Relaxed point defects in SiC (P63mc)

Each is one defect in a periodic cell, named by the atoms that it adds and removes. Nearby atoms may have rearranged, and its site needn't be the most stable one. Unless it was free, the lattice is the bulk crystal's, which may come from another functional.

B in place of one C atom (BC31Si32, charge +1, atomic moments summing to 1.2 μB), relaxed in HSE06:
64
Lattice="7.6814 2.6609 -5.0437 -1.5363 7.9827 -5.0437 7.6814 2.6609 5.0437" pbc="T T T"
C 7.685 9.749 -8.197
C 4.61 9.75 -8.202
Si 3.058 8.867 -7.556
Si 6.148 8.867 -7.56
C 4.612 6.208 -5.67
C 7.681 6.227 -5.715
C 3.071 8.869 -5.671
C 6.147 8.868 -5.671
C 9.224 8.866 -5.672
C 10.762 11.53 -5.672
Si 7.683 4.436 -5.144
Si 0.001 7.105 -5.051
Si 6.152 7.09 -5.054
Si 9.21 7.09 -5.057
Si 12.293 12.43 -5.057
Si 3.077 7.095 -5.046
Si 4.608 9.743 -5.041
Si 7.685 9.742 -5.039
Si 10.756 9.757 -5.05
C 1.541 4.44 -3.156
C 4.6 4.441 -3.154
B 7.687 4.433 -3.21
C 10.764 4.438 -3.154
C 3.074 7.097 -3.151
C 6.137 7.102 -3.155
C 9.226 7.1 -3.157
C 12.281 7.103 -3.151
C 4.608 9.753 -3.157
C 7.68 9.752 -3.153
C 10.757 9.757 -3.156
C 13.818 9.764 -3.151
Si 3.064 3.543 -2.514
Si 6.071 3.509 -2.459
Si 9.298 3.504 -2.461
Si 1.554 6.201 -2.517
Si 4.609 6.21 -2.517
Si 10.759 6.21 -2.515
Si 7.68 6.295 -2.46
Si 3.09 8.861 -2.517
Si 6.146 8.882 -2.515
Si 9.214 8.887 -2.512
Si 12.291 8.871 -2.518
C 1.555 0.878 -0.669
C 13.813 6.203 -0.671
C 3.071 3.546 -0.626
C 6.128 3.539 -0.6
C 9.239 3.537 -0.599
C 4.612 6.209 -0.628
C 7.682 6.23 -0.6
C 10.757 6.211 -0.626
C 6.148 8.875 -0.627
C 9.219 8.874 -0.628
Si 3.066 1.77 -0.008
Si 4.595 4.442 0.009
Si 7.683 4.436 -0.009
Si 10.77 4.441 0.005
Si 6.135 7.107 0.009
Si 9.23 7.106 0.004
Si 12.3 7.095 -0.01
C 7.682 4.436 1.88
C 10.759 4.441 1.89
Si 9.222 3.547 2.499
Si 6.138 3.55 2.495
Si 7.678 6.216 2.495

B in place of one C atom (BC31Si32, atomic moments summing to 0.6 μB), relaxed in HSE06:
64
Lattice="7.6814 2.6609 -5.0437 -1.5363 7.9827 -5.0437 7.6814 2.6609 5.0437" pbc="T T T"
C 7.703 9.729 -8.199
C 4.619 9.771 -8.199
Si 3.069 8.877 -7.561
Si 6.155 8.877 -7.566
C 4.612 6.209 -5.671
C 7.68 6.225 -5.702
C 3.082 8.868 -5.675
C 6.15 8.875 -5.674
C 9.226 8.864 -5.672
C 10.765 11.529 -5.672
Si 7.695 4.43 -5.107
Si 9.214 7.088 -5.053
Si 10.757 9.757 -5.05
Si 12.297 12.428 -5.053
Si 0.009 7.098 -5.049
Si 3.078 7.095 -5.046
Si 6.15 7.098 -5.05
Si 7.691 9.75 -5.041
Si 4.615 9.754 -5.041
C 1.536 4.428 -3.154
C 4.577 4.444 -3.154
B 7.714 4.421 -3.174
C 10.787 4.432 -3.155
C 3.069 7.1 -3.153
C 6.121 7.125 -3.154
C 9.212 7.084 -3.155
C 7.684 9.75 -3.153
C 4.615 9.764 -3.153
C 10.756 9.758 -3.154
C 12.28 7.103 -3.149
C 13.816 9.763 -3.15
Si 3.057 3.546 -2.52
Si 9.268 3.517 -2.497
Si 6.078 3.564 -2.478
Si 1.545 6.197 -2.524
Si 4.597 6.218 -2.524
Si 10.752 6.199 -2.522
Si 7.631 6.26 -2.48
Si 3.087 8.871 -2.524
Si 6.139 8.888 -2.521
Si 9.21 8.871 -2.517
Si 12.289 8.871 -2.52
C 1.56 0.875 -0.665
C 13.815 6.206 -0.658
C 3.072 3.545 -0.627
C 6.13 3.547 -0.603
C 9.242 3.535 -0.601
C 4.61 6.21 -0.631
C 7.676 6.225 -0.603
C 10.753 6.204 -0.63
C 6.149 8.874 -0.627
C 9.225 8.866 -0.631
Si 3.077 1.768 -0.005
Si 4.6 4.44 0.007
Si 7.692 4.431 -0.009
Si 10.767 4.432 0.002
Si 6.138 7.104 0.007
Si 9.224 7.095 0.003
Si 12.292 7.093 -0.006
C 7.682 4.436 1.887
C 10.764 4.439 1.89
Si 9.226 3.545 2.504
Si 6.138 3.552 2.505
Si 7.676 6.215 2.504

B in place of one C atom (BC31Si32, charge +3, atomic moments summing to 1.2 μB), relaxed in HSE06:
64
Lattice="7.6814 2.6609 -5.0437 -1.5363 7.9827 -5.0437 7.6814 2.6609 5.0437" pbc="T T T"
C 4.608 9.742 -8.206
C 7.684 9.745 -8.205
Si 3.057 8.868 -7.551
Si 6.151 8.871 -7.553
C 4.609 6.208 -5.671
C 7.681 6.223 -5.687
C 3.072 8.868 -5.675
C 6.148 8.866 -5.672
C 9.222 8.866 -5.675
C 10.759 11.53 -5.674
Si 7.683 4.428 -5.228
Si 6.135 7.092 -5.051
Si 9.219 7.094 -5.053
Si 12.288 12.409 -5.051
Si 3.074 7.091 -5.04
Si 4.61 9.735 -5.041
Si 7.68 9.735 -5.04
Si 10.75 9.754 -5.047
C 1.533 4.441 -3.157
C 4.582 4.445 -3.159
C 10.781 4.442 -3.16
C 3.072 7.099 -3.152
C 6.131 7.103 -3.162
C 9.233 7.103 -3.163
C 12.285 7.105 -3.151
C 7.682 9.749 -3.155
C 4.614 9.752 -3.158
C 10.759 9.755 -3.159
C 13.817 9.765 -3.152
B 7.685 4.422 -3.133
Si 3.056 3.549 -2.51
Si 6.025 3.498 -2.473
Si 9.351 3.49 -2.476
Si 1.561 6.204 -2.512
Si 4.606 6.217 -2.507
Si 10.77 6.217 -2.509
Si 7.683 6.357 -2.468
Si 3.103 8.865 -2.513
Si 6.151 8.893 -2.508
Si 9.222 8.9 -2.507
Si 12.295 8.877 -2.512
C 1.556 0.875 -0.645
C 3.072 3.545 -0.629
C 6.13 3.541 -0.614
C 9.237 3.54 -0.616
C 4.607 6.209 -0.628
C 7.682 6.225 -0.617
C 10.759 6.21 -0.629
C 13.813 6.2 -0.644
C 6.148 8.87 -0.63
C 9.221 8.872 -0.631
Si 3.08 1.772 -0.003
Si 4.592 4.443 0.011
Si 7.68 4.429 -0.013
Si 10.768 4.442 0.007
Si 6.124 7.099 0.011
Si 9.232 7.1 0.004
Si 12.283 7.1 -0.005
Si 7.682 9.746 -0.005
C 7.682 4.436 1.879
C 10.758 4.442 1.891
Si 6.143 3.554 2.493
Si 9.224 3.551 2.493
Si 7.677 6.219 2.492

B in place of one C atom (BC31Si32, charge +2, atomic moments summing to 1.8 μB), relaxed in HSE06:
64
Lattice="7.6814 2.6609 -5.0437 -1.5363 7.9827 -5.0437 7.6814 2.6609 5.0437" pbc="T T T"
C 4.606 9.741 -8.203
C 7.69 9.736 -8.201
Si 6.149 8.865 -7.556
C 4.61 6.21 -5.67
C 7.682 6.225 -5.686
C 3.072 8.868 -5.672
C 6.148 8.867 -5.672
C 9.223 8.866 -5.674
C 10.76 11.53 -5.674
Si 7.686 4.435 -5.224
Si 6.137 7.098 -5.05
Si 9.223 7.1 -5.051
Si 12.29 12.414 -5.052
Si 3.076 7.096 -5.042
Si 4.611 9.741 -5.042
Si 7.684 9.739 -5.041
Si 10.754 9.758 -5.048
C 1.538 4.436 -3.155
C 4.586 4.443 -3.157
C 10.778 4.439 -3.156
C 6.128 7.114 -3.158
C 9.232 7.109 -3.159
C 4.61 9.756 -3.155
C 7.681 9.752 -3.153
C 10.758 9.756 -3.157
B 7.688 4.432 -3.122
C 3.074 7.097 -3.15
C 12.281 7.105 -3.149
C 13.816 9.764 -3.15
Si 3.057 3.541 -2.513
Si 6.028 3.489 -2.476
Si 9.34 3.479 -2.482
Si 1.559 6.196 -2.517
Si 4.606 6.212 -2.511
Si 10.762 6.211 -2.513
Si 7.675 6.343 -2.477
Si 3.098 8.859 -2.516
Si 6.145 8.889 -2.513
Si 9.218 8.892 -2.511
Si 12.29 8.872 -2.515
Si 10.737 11.521 -2.51
C 1.555 0.878 -0.643
C 3.073 3.546 -0.628
C 6.131 3.542 -0.613
C 9.237 3.539 -0.614
C 4.609 6.21 -0.627
C 7.681 6.227 -0.614
C 10.759 6.21 -0.628
C 13.814 6.203 -0.642
C 6.148 8.873 -0.628
C 9.221 8.873 -0.629
Si 3.082 1.777 -0.003
Si 4.594 4.447 0.009
Si 7.684 4.436 -0.017
Si 10.771 4.445 0.004
Si 6.128 7.105 0.008
Si 9.234 7.104 0.002
Si 12.285 7.104 -0.006
Si 7.685 9.75 -0.005
C 7.681 4.437 1.88
C 10.759 4.44 1.892
Si 9.222 3.547 2.491
Si 6.139 3.551 2.49
Si 7.676 6.215 2.49
